Relaxed structures: amorphous Fe48P25Co22Si5

A learned potential made each cell by melting and quenching, and DFT then relaxed it at 0 K.

A cell of the glass, with its volume free (Co22Fe47P24Si5), relaxed in r2SCAN:
98
Lattice="10.3931 0 0 0 10.3931 0 0 0 10.3931" pbc="T T T"
Fe 5.845 2.751 0.04
P 7.111 8.84 0.214
Fe 3.42 10.126 0.281
Fe 8.981 10.19 0.372
Fe 1.819 2.542 0.62
Fe 3.807 4.103 0.606
P 7.732 3.912 0.696
P 10.26 6.746 0.715
Fe 4.797 8.213 0.737
Co 6.991 6.585 0.798
Co 2.121 6.48 0.926
Fe 6.062 0.333 0.996
P 3.975 1.693 1.007
P 4.886 6.005 1.358
Fe 7.809 1.859 1.678
Fe 9.906 3.91 1.711
P 2.433 8.578 1.658
Co 10.266 1.322 1.75
P 1.733 4.488 1.881
Fe 2.045 0.488 2.126
Fe 8.681 7.897 2.077
Co 0.219 9.305 2.162
Fe 6.186 4.334 2.281
Co 6.421 8.741 2.427
Co 5.312 2.157 2.558
Si 8.297 5.537 2.618
Fe 4.295 9.97 2.727
Fe 2.898 2.633 2.952
Fe 3.686 4.963 3.037
Fe 0.444 6.317 3.014
Fe 3.856 7.372 2.979
P 9.392 2.468 3.323
Fe 6.26 6.61 3.273
Si 6.482 0.402 3.433
Fe 8.799 0.248 3.555
Fe 1.984 8.91 3.902
Co 7.248 2.55 4
P 9.826 8.685 4.096
Fe 0.699 1.082 4.172
Fe 1.406 4.236 4.173
Co 9.418 4.43 4.216
P 2.971 0.571 4.251
Si 4.981 3.434 4.383
Co 8.744 6.77 4.58
Fe 7.417 8.771 4.665
Fe 7.035 4.748 4.783
Co 2.353 6.394 4.775
Fe 4.969 8.575 4.755
Fe 5.037 1.138 5.143
Co 4.692 5.596 5.178
Fe 2.63 2.429 5.487
Co 9.264 2.367 5.474
P 6.508 6.795 5.535
P 0.137 5.785 5.567
Co 7.449 0.637 5.674
Co 0.376 7.902 5.874
P 2.691 8.225 5.894
Fe 9.637 10.172 6.004
P 2.872 4.669 6.127
Fe 1.828 10.292 6.176
Si 7.034 2.926 6.317
P 0.606 1.73 6.554
Co 0.763 3.955 6.649
Fe 8.647 4.693 6.635
Fe 4.665 3.364 6.737
P 6.388 9.443 6.759
Fe 8.061 7.529 6.976
P 3.799 1.225 7.148
Fe 4.241 9.394 7.089
Fe 3.877 6.73 7.186
Co 6.146 5.455 7.329
Co 6.044 1.31 7.605
Fe 8.731 1.793 7.692
P 9.927 8.55 7.881
Fe 10.328 6.278 7.974
Fe 1.81 8.299 7.981
Co 7.977 9.826 8.248
Fe 0.108 0.242 8.261
Co 2.882 4.512 8.297
P 9.898 3.994 8.435
Fe 1.372 2.47 8.644
Co 2.505 0.185 8.661
Fe 7.425 3.608 8.722
P 7.64 6.097 8.693
Fe 6.158 7.84 8.717
P 5.033 4.184 8.851
P 3.788 8.468 9.04
P 2.146 6.397 9.091
Fe 3.839 2.197 9.169
Fe 5.409 10.169 9.206
Si 7.435 1.269 9.615
Fe 4.436 6.244 9.56
Co 8.802 7.752 9.676
Fe 1.022 4.612 10.035
Co 9.018 5.257 10.049
Fe 9.58 2.478 10.069
Fe 0.85 8.718 10.237
P 0.848 0.644 10.289

A cell of the glass, with its volume free (Co22Fe49P26Si5), relaxed in r2SCAN:
102
Lattice="10.5339 0 0 0 10.5339 0 0 0 10.5339" pbc="T T T"
Fe 8.235 4.945 0.046
Fe 4.583 5.313 0.104
P 10.53 4.489 0.202
Fe 4.227 9.279 0.173
P 0.36 0.413 0.441
P 7.73 1.649 0.539
Fe 1.513 8.454 0.455
Co 9.785 2.372 0.566
Fe 2.115 5.517 0.707
Fe 1.983 2.274 0.788
Fe 5.645 7.372 0.999
Fe 7.963 7.903 0.951
Fe 6.629 10.144 1.187
Fe 10.236 6.546 1.381
P 6.214 4.455 1.637
Co 9.963 9.252 1.653
Co 4.336 3.217 1.776
Fe 3.918 0.769 2.23
Fe 6.276 2.01 2.206
Co 0.494 4.1 2.235
Co 3.145 7.939 2.161
Fe 1.619 10.389 2.188
Fe 7.7 5.91 2.304
P 4.899 9.27 2.288
Fe 8.445 3.473 2.394
Si 0.228 1.902 2.587
Si 2.637 4.276 2.58
Fe 4.548 5.816 2.577
Fe 8.699 0.967 2.675
P 8.105 9.389 2.737
P 0.909 8.189 2.784
Fe 1.624 6.221 3.304
Fe 6.419 8.063 3.465
Fe 2.247 2.269 3.603
Si 9.739 5.329 3.599
Fe 9.114 7.581 3.599
Fe 6.21 0.185 3.697
Fe 6.267 4.081 3.856
Co 4.838 2.056 4.169
P 3.561 7.324 4.209
P 2.304 0.022 4.282
Co 4.137 9.386 4.285
Fe 0.152 9.635 4.298
Co 10.052 3.157 4.396
P 7.217 6.159 4.438
Fe 7.56 2.099 4.557
Fe 3.778 4.28 4.566
Fe 8.093 9.842 4.932
P 9.62 1.005 4.97
Si 1.285 4.488 4.964
Co 5.195 6.194 5.037
Co 0.482 7.119 5.243
P 3.137 2.362 5.665
P 5.948 9.522 5.684
Co 8.897 5.933 5.769
Fe 2.674 6.232 5.805
Co 1.293 1.077 5.949
P 8.082 3.83 5.895
P 9.242 8.295 5.857
Fe 2.147 9.072 6.043
Fe 5.614 3.32 6.091
Fe 4.316 0.516 6.201
Fe 6.966 7.634 6.315
Fe 6.796 0.96 6.588
Fe 4.346 8.062 6.588
Fe 9.415 2.273 6.723
Co 2.691 4.026 6.92
P 4.47 5.467 6.881
Fe 9.941 10.217 6.924
Co 6.766 5.326 7.108
Co 0.55 5.321 7.163
P 1.51 7.322 7.326
P 0.765 3.099 7.412
Fe 7.765 9.386 7.7
Co 9.843 7.527 7.756
P 1.972 10.462 7.786
P 8.872 5.574 7.997
Si 5.255 1.894 8.111
Fe 7.422 3.162 8.201
P 8.649 1.035 8.278
Fe 2.874 1.942 8.356
Co 4.789 4.038 8.447
Co 3.017 6.04 8.442
Fe 4.598 10.089 8.379
Co 2.742 8.55 8.68
Co 9.727 3.796 8.834
Fe 5.212 7.423 8.791
Fe 0.353 1.444 8.892
Co 0.374 9.462 9.029
Fe 7.637 7.195 9.103
Co 6.771 0.743 9.291
Fe 1.707 4.055 9.27
P 6.356 5.338 9.311
Fe 0.878 6.58 9.521
P 6.488 9.116 9.738
Fe 2.445 0.154 10.08
P 9.682 7.992 10.077
P 3.646 3.365 10.184
Fe 8.908 10.383 10.227
Fe 6.269 3.199 10.365
P 3.405 7.199 10.401
Fe 4.552 1.273 10.474

A cell of the glass, with its volume free (Co22Fe47P24Si5), relaxed in r2SCAN:
98
Lattice="10.4008 0 0 0 10.4008 0 0 0 10.4008" pbc="T T T"
P 7.558 1.891 0.238
Co 8.857 3.853 0.202
P 2.404 6.135 0.161
Fe 9.749 1.179 0.345
Fe 5.873 0.142 0.524
P 8.976 8.717 0.581
Co 4.41 6.782 0.696
Co 0.421 7.443 0.741
Fe 3.998 2.143 0.897
Co 0.685 4.968 0.903
Fe 8.506 6.363 0.933
P 6.106 5.503 0.97
Si 2.086 0.59 1.114
Co 6.723 8.307 1.061
Fe 6.116 3.244 1.275
Fe 2.448 8.668 1.294
Fe 3.186 4.303 1.615
Fe 0.179 9.795 1.739
Fe 0.782 2.506 1.802
Fe 7.992 0.019 1.852
P 4.602 8.337 2.129
Co 4.026 10.399 2.077
Fe 8.274 2.521 2.344
P 9.512 4.389 2.28
Fe 2.224 6.48 2.389
Fe 7.35 5.07 2.724
Fe 5.963 1.394 2.882
P 9.836 0.986 3.009
P 7.697 7.428 3.037
P 0.944 8.141 3.112
Co 2.938 2.154 3.185
Fe 9.824 6.46 3.241
Co 4.955 3.786 3.288
Fe 1.223 4.361 3.326
Fe 6.297 9.38 3.289
Fe 5.308 6.61 3.395
Fe 1.639 10.372 3.577
P 3.505 5.299 3.797
Co 9.323 9.247 3.82
P 4.178 0.396 4.131
P 6.956 3.131 4.14
Fe 0.556 2.291 4.494
Co 8.444 1.411 4.594
Fe 8.982 4.097 4.593
Fe 1.718 6.266 4.899
P 7.718 9.806 5.132
Fe 4.9 2.407 5.229
Fe 2.826 3.643 5.189
Co 6.466 5.08 5.156
P 8.413 6.187 5.195
Co 6.827 7.695 5.167
P 4.606 7.88 5.218
Fe 0.892 8.552 5.337
Si 2.384 1.263 5.518
Co 3.14 9.528 5.584
P 0.599 4.258 5.674
Fe 5.573 10.002 5.677
Fe 10.365 0.296 5.864
Co 4.115 5.857 5.886
Fe 8.974 8.388 6.325
Si 9.34 2.423 6.455
Fe 10.274 6.319 6.534
Fe 7.129 3.39 6.747
Fe 2.519 7.484 6.918
P 6.015 1.5 7.017
Fe 7.98 0.44 7.079
Co 3.893 1.089 7.238
Fe 1.392 2.533 7.177
Fe 2.125 5.029 7.18
Fe 7.691 6.218 7.314
Co 4.366 3.64 7.395
P 5.693 5.389 7.36
Co 5.341 7.701 7.39
P 0.452 8.379 7.648
Co 1.69 10.201 7.594
P 3.83 9.345 7.69
P 7.353 8.52 7.84
Fe 10.088 4.191 7.975
Si 10.141 0.833 8.293
Co 5.858 10.04 8.272
Fe 3.81 6.111 8.594
Co 8.416 2.267 8.655
Fe 0.907 6.35 8.85
P 3.477 2.318 8.961
Fe 7.004 4.194 9.045
Fe 9.134 7.83 8.955
Fe 5.724 2.016 9.203
P 8.901 5.665 9.188
Fe 2.581 8.14 9.307
Fe 2.268 4.108 9.416
Fe 6.516 6.549 9.458
Fe 8.057 10.204 9.499
Co 1.581 1.546 9.571
Co 3.719 0.071 9.738
Si 5.063 8.462 9.755
Fe 0.69 9.555 9.775
P 0.334 3.214 9.904
Fe 4.625 4.333 9.962

A cell of the glass, with its volume free (Co22Fe49P26Si5), relaxed in r2SCAN:
102
Lattice="10.5247 0 0 0 10.5247 0 0 0 10.5247" pbc="T T T"
Co 7.116 2.28 0.139
Co 6.431 5.782 0.218
P 4.958 1.894 0.284
Co 3.444 3.463 0.282
Fe 6.87 10.276 0.274
Fe 9.941 0.104 0.548
P 7.866 4.238 0.612
Fe 1.84 9.705 0.594
P 1.454 4.359 0.76
P 4.343 5.461 0.773
Fe 1.26 2.131 1.103
Co 8.395 8.511 1.146
Fe 4.478 9.844 1.25
Fe 6.11 7.927 1.312
Fe 9.901 4.515 1.516
Fe 3.393 7.472 1.477
P 8.129 1.031 1.681
P 9.804 6.772 1.679
Co 3.286 1.21 1.938
Fe 5.576 3.777 1.869
Fe 7.802 5.998 2.241
Co 5.889 1.344 2.256
Co 0.212 8.637 2.329
P 0.931 0.257 2.403
Fe 7.824 3.092 2.546
Fe 3.087 4.535 2.497
Fe 10.019 1.921 2.75
Fe 5.303 6.102 2.768
Fe 0.941 6.014 3.001
Fe 6.566 9.677 2.989
P 8.799 9.299 3.201
Fe 2.549 9.451 3.176
P 4.602 8.369 3.298
P 0.51 3.843 3.363
P 4.159 2.506 3.478
Fe 1.806 1.884 3.84
P 6.742 4.669 3.809
Fe 8.122 0.854 3.927
Fe 3.076 6.581 3.882
Si 7.087 7.522 3.879
Co 9.091 4.769 4.03
Co 9.414 7.347 4.031
Fe 4.382 0.246 4.148
P 1.15 7.991 4.282
Co 10.493 9.988 4.407
Fe 6.199 2.482 4.588
Fe 4.614 4.398 4.658
P 8.63 2.794 4.77
Co 2.1 4.246 4.796
Fe 5.212 6.639 5.237
Fe 5.72 8.907 5.314
P 6.404 0.415 5.362
Fe 3.295 8.453 5.45
Fe 2.11 0.17 5.473
Fe 8.145 9.347 5.492
Co 10.217 1.475 5.558
Fe 0.593 6.093 5.562
Fe 3.65 2.249 5.734
P 8.826 6.16 5.714
Fe 7.232 4.504 6.015
P 3.138 5.746 6.006
P 1.406 2.632 6.203
Fe 9.772 3.82 6.373
Co 0.814 8.579 6.385
Fe 7.744 1.688 6.653
Fe 7.066 7.243 6.687
P 9.897 10.218 6.785
Si 5.651 2.961 6.939
Fe 4.394 0.241 6.99
Fe 1.395 4.654 7.281
Fe 4.981 5.332 7.393
P 2.53 9.341 7.416
Fe 4.892 8.141 7.505
Co 9.002 8.352 7.613
Fe 6.896 9.839 7.587
Co 2.021 1.104 7.669
Co 8.933 5.709 7.813
Fe 2.604 6.971 7.792
Si 0.255 7.048 7.927
Co 9.964 1.662 8.11
Fe 3.683 2.652 8.255
Fe 7.731 3.494 8.399
P 10.04 3.97 8.601
P 6.843 5.878 8.569
Fe 0.572 9.652 8.696
Co 5.749 1.321 8.774
P 7.972 1.159 8.924
Si 3.075 4.889 9.003
Co 1.426 3.149 9.303
Fe 5.478 3.987 9.399
Co 6.874 7.963 9.373
Co 3.244 8.984 9.381
P 5.278 9.61 9.359
Fe 4.571 6.815 9.508
Si 8.707 9.31 9.538
Fe 0.746 5.62 9.623
P 0.972 1.053 9.669
Co 3.205 0.944 9.953
Fe 8.791 6.407 10.143
P 2.167 7.264 10.149
Fe 0.052 8.025 10.393
Fe 9.595 2.57 10.51
